Relaxed structures: R-3m RbLuSe2(11-20) on F-43m GaAs(110)

2 cells of RbLuSe2(11-20) on 5 of GaAs(110), with [1-100] along [1-1-2]; the film is strained by +3.4% and −2.8% in the plane and −0.6% along its normal. The learned potential PET-MAD placed the film on the substrate, for up to three pairs of terminations. DFT then relaxed up to 6 Å on each side of the interface, with the rest of the substrate held and the rest of the film rigid, and the same atoms of each slab alone.

The interface (60 As, 60 Ga, 18 Lu, 18 Rb and 36 Se atoms), relaxed in r2SCAN+rVV10:
192
Lattice="3.9949 5.6497 0 -11.9848 11.2994 0 0 0 56" pbc="T T F"
As -0.008 1.229 7.214
As -4.003 6.878 7.214
As -0.008 6.878 7.214
As -7.998 12.528 7.214
As -4.003 12.528 7.214
Ga -2.005 2.421 7.883
Ga -6 8.071 7.883
Ga -2.005 8.071 7.883
Ga -9.995 13.72 7.883
Ga -6 13.72 7.883
Ga -0.001 0.015 9.367
Ga -3.996 5.665 9.367
Ga -0.001 5.665 9.367
Ga -7.991 11.314 9.367
Ga -3.996 11.314 9.367
As -2 4.246 9.467
As 1.995 4.246 9.467
As -9.99 9.896 9.467
As -5.995 9.896 9.467
As -2 9.896 9.467
As -0.001 1.387 11.433
As -3.996 7.037 11.433
As -0.001 7.037 11.433
As -7.991 12.686 11.433
As -3.996 12.687 11.433
Ga -1.998 2.811 11.464
Ga -5.992 8.46 11.464
Ga -1.998 8.46 11.464
Ga -9.987 14.11 11.464
Ga -5.992 14.11 11.464
Ga 0 0 13.446
As -1.997 4.237 13.446
As 1.998 4.237 13.446
Ga -3.995 5.65 13.446
Ga 0 5.65 13.446
As -9.987 9.887 13.446
As -5.992 9.887 13.446
As -1.997 9.887 13.446
Ga -7.99 11.299 13.446
Ga -3.995 11.299 13.446
As 0 1.412 15.444
Ga -1.997 2.825 15.444
Ga 1.998 2.825 15.444
As -3.995 7.062 15.444
As 0 7.062 15.444
Ga -5.992 8.475 15.444
Ga -1.997 8.475 15.444
As -7.99 12.712 15.444
As -3.995 12.712 15.444
Ga -5.992 14.124 15.444
Ga 0 0 17.441
As -1.997 4.237 17.441
As 1.998 4.237 17.441
Ga -3.995 5.65 17.441
Ga 0 5.65 17.441
As -9.987 9.887 17.441
As -5.992 9.887 17.441
As -1.997 9.887 17.441
Ga -7.99 11.299 17.441
Ga -3.995 11.299 17.441
As 0 1.412 19.439
Ga -1.997 2.825 19.439
Ga 1.998 2.825 19.439
As -3.995 7.062 19.439
As 0 7.062 19.439
Ga -5.992 8.475 19.439
Ga -1.997 8.475 19.439
As -7.99 12.712 19.439
As -3.995 12.712 19.439
Ga -5.992 14.124 19.439
Ga 0 0 21.436
As -1.997 4.237 21.436
As 1.998 4.237 21.436
Ga -3.995 5.65 21.436
Ga 0 5.65 21.436
As -9.987 9.887 21.436
As -5.992 9.887 21.436
As -1.997 9.887 21.436
Ga -7.99 11.299 21.436
Ga -3.995 11.299 21.436
As 0 1.412 23.433
Ga -1.997 2.825 23.433
Ga 1.998 2.825 23.433
As -3.995 7.062 23.433
As 0 7.062 23.433
Ga -5.992 8.475 23.433
Ga -1.997 8.475 23.433
As -7.99 12.712 23.433
As -3.995 12.712 23.433
Ga -5.992 14.124 23.433
As -2.008 4.22 25.406
Ga -0.005 5.63 25.42
Ga -3.988 5.664 25.398
As -1.988 9.904 25.406
Ga -8.003 11.275 25.404
As 2.016 4.231 25.462
As -9.998 9.846 25.46
As -6.005 9.865 25.46
Ga -11.962 11.308 25.454
Ga -4.004 11.298 25.453
As -3.955 7.187 27.334
Ga -2.02 2.795 27.384
As -0.027 7.042 27.43
As 0.01 1.434 27.46
Ga 2.006 2.834 27.488
Ga -6.037 8.445 27.483
Ga -1.951 8.584 27.456
As -4.008 12.635 27.506
As -7.985 12.678 27.45
Ga -5.958 14.091 27.492
Ga -3.988 5.302 28.769
Ga -8.009 10.711 28.889
Ga -0.062 5.236 29.073
Ga -11.91 11.232 29.387
As -2.083 4.014 29.471
As -1.951 9.826 29.546
Ga -4.009 11.185 29.528
As 2.058 4.155 29.602
As -10.033 9.682 29.617
As -5.978 9.669 29.633
Rb -8.085 12.796 31.421
Se -4.348 12.491 31.64
Se 0.345 0.753 31.771
Lu -5.959 8.128 32.206
Rb -0.024 9.337 32.158
Se -0.625 4.537 32.332
Lu 1.918 5.195 32.314
Se -3.428 8.784 32.252
Rb -9.959 9.498 33.533
Lu -0.065 2.499 34.038
Se -6.676 9.956 34.011
Lu -3.971 10.793 33.979
Se -5.419 6.183 34.096
Se -9.342 14.63 34.072
Rb -2.055 6.66 34.242
Se 1.385 7.111 34.183
Se -11.372 11.871 36.047
Se -4.641 12.714 36.023
Rb -4.026 3.837 36.118
Lu -6.045 8.051 36.129
Rb -7.995 12.278 36.058
Se -0.6 4.249 36.17
Lu 2.016 5.232 36.177
Se -3.439 9.047 36.154
Lu -0.02 2.403 38.146
Se -5.384 6.182 38.145
Rb -2.016 6.645 38.145
Se 1.352 7.103 38.146
Rb -10.006 9.47 38.145
Se -6.638 9.928 38.146
Lu -4.015 10.878 38.146
Se -9.378 14.657 38.145
Rb -4.013 3.82 40.188
Se -0.646 4.278 40.188
Lu 1.977 5.228 40.189
Lu -6.013 8.053 40.189
Se -3.386 9.007 40.188
Se -11.376 11.832 40.188
Rb -8.008 12.295 40.188
Se -4.641 12.753 40.188
Lu -0.02 2.403 42.232
Se -5.384 6.182 42.231
Rb -2.016 6.645 42.231
Se 1.352 7.103 42.231
Rb -10.006 9.47 42.231
Se -6.638 9.928 42.231
Lu -4.015 10.878 42.232
Se -9.378 14.657 42.231
Lu 1.979 5.229 44.199
Lu -6.011 8.054 44.199
Rb -4.011 3.819 44.261
Se -0.621 4.248 44.298
Se -3.409 9.036 44.298
Se -11.399 11.861 44.298
Rb -8.006 12.294 44.261
Se -4.615 12.723 44.298
Se -5.351 6.102 46.262
Se 1.325 7.184 46.266
Se -6.665 10.009 46.266
Se -9.346 14.577 46.262
Lu -0.017 2.406 46.483
Rb -2.012 6.641 46.503
Rb -10.002 9.466 46.503
Lu -4.012 10.88 46.483
Lu 1.982 5.23 47.943
Lu -6.008 8.055 47.943
Se -0.462 4.339 48.485
Se -3.564 8.944 48.483
Se -11.554 11.769 48.483
Se -4.457 12.814 48.485
Rb -4.014 3.817 48.759
Rb -8.009 12.292 48.759

The strained slab of R-3m RbLuSe2(11-20) alone (18 Lu, 18 Rb and 36 Se atoms), relaxed in r2SCAN+rVV10:
72
Lattice="3.9949 5.6497 0 -11.9848 11.2994 0 0 0 30.24" pbc="T T F"
Rb -4.014 3.795 6.534
Rb -8.009 12.269 6.534
Se -0.457 4.312 6.841
Se -3.572 8.931 6.841
Se -11.562 11.755 6.841
Se -4.452 12.787 6.841
Lu 1.981 5.209 7.373
Lu -6.009 8.034 7.373
Lu -0.017 2.384 8.835
Rb -2.014 6.621 8.818
Rb -10.004 9.446 8.818
Lu -4.012 10.859 8.835
Se -5.364 6.093 9.053
Se 1.335 7.149 9.053
Se -6.655 9.974 9.053
Se -9.358 14.568 9.054
Rb -4.012 3.797 11.05
Se -0.61 4.213 11.013
Se -3.419 9.029 11.012
Se -11.409 11.854 11.012
Rb -8.007 12.271 11.05
Se -4.605 12.688 11.013
Lu 1.98 5.208 11.122
Lu -6.01 8.033 11.122
Lu -0.019 2.382 13.077
Se -5.382 6.161 13.077
Rb -2.015 6.624 13.077
Se 1.353 7.082 13.077
Rb -10.005 9.449 13.077
Se -6.637 9.906 13.077
Lu -4.014 10.857 13.077
Se -9.377 14.636 13.077
Rb -4.012 3.799 15.12
Se -0.644 4.257 15.12
Lu 1.978 5.207 15.12
Lu -6.012 8.032 15.12
Se -3.385 8.986 15.12
Se -11.375 11.811 15.12
Rb -8.007 12.274 15.12
Se -4.639 12.731 15.12
Lu -0.019 2.382 17.163
Se -5.382 6.161 17.163
Rb -2.015 6.624 17.163
Se 1.353 7.082 17.163
Rb -10.005 9.449 17.163
Se -6.637 9.906 17.163
Lu -4.014 10.857 17.163
Se -9.377 14.636 17.163
Lu 1.98 5.208 19.131
Lu -6.01 8.033 19.131
Rb -4.01 3.798 19.193
Se -0.619 4.227 19.229
Se -3.408 9.015 19.23
Se -11.398 11.84 19.23
Rb -8.005 12.272 19.193
Se -4.614 12.701 19.229
Se -5.35 6.081 21.194
Se 1.326 7.163 21.198
Se -6.664 9.988 21.198
Se -9.345 14.555 21.194
Lu -0.016 2.384 21.414
Rb -2.011 6.62 21.435
Rb -10.001 9.445 21.435
Lu -4.011 10.859 21.414
Lu 1.983 5.209 22.875
Lu -6.007 8.034 22.875
Se -0.461 4.318 23.416
Se -3.563 8.923 23.415
Se -11.553 11.748 23.415
Se -4.456 12.793 23.416
Rb -4.013 3.796 23.691
Rb -8.008 12.27 23.691
